Relaxed structures: Cu9In4 with Sn on 2 of 16 In sites

The cell and atoms relaxed within their starting symmetry. The learned potential PET-MAD chose the sites of any additives.

The crystal (Cu36In14Sn2), relaxed in r2SCAN:
52
Lattice="9.0967 -0.0002 -0.0036 -0.0002 9.0972 -0.009 -0.0036 -0.009 9.1015" pbc="T T T"
Cu 0.012 3.257 0.02
Cu 9.08 5.84 0.013
Cu 2.965 2.979 0.255
Cu 6.147 6.135 0.252
In 1.228 1.212 1.207
In 7.901 7.919 1.193
Cu 4.555 4.547 1.335
Cu 7.582 1.519 1.507
Cu 1.504 7.59 1.499
In 4.841 1.713 1.742
Sn 7.337 4.211 1.75
In 1.77 4.882 1.75
In 4.205 7.344 1.752
Cu 8.836 6.119 2.923
Cu 6.127 8.825 2.947
Cu 2.944 0.246 2.99
Cu 0.256 2.956 2.97
Cu 3.006 3.005 3.007
Cu 6.086 6.087 3.001
Cu 0.028 0.03 3.254
Cu 5.436 3.643 3.657
Cu 3.671 5.429 3.663
In 7.342 1.717 4.235
In 1.736 7.336 4.214
Cu 4.55 1.333 4.547
Cu 1.344 4.544 4.547
Cu 7.766 4.547 4.541
Cu 4.546 7.756 4.545
In 7.379 7.354 4.843
In 1.759 1.749 4.884
Cu 3.666 3.665 5.432
Cu 5.452 5.431 5.428
Cu 0.005 0.001 5.846
Cu 6.117 0.24 6.145
Cu 8.843 2.949 6.108
Cu 6.086 2.999 6.089
Cu 0.264 6.134 6.134
Cu 3.003 6.08 6.082
Cu 2.947 8.82 6.136
In 4.196 1.76 7.336
In 7.369 4.851 7.335
Sn 4.865 7.331 7.34
In 1.736 4.215 7.35
Cu 1.501 1.501 7.596
Cu 7.569 7.575 7.578
Cu 4.546 4.546 7.756
In 7.887 1.215 7.88
In 1.175 7.893 7.9
Cu 6.11 2.949 8.841
Cu 2.952 6.137 8.827
Cu 5.839 0.005 9.078
Cu 3.256 9.07 9.065
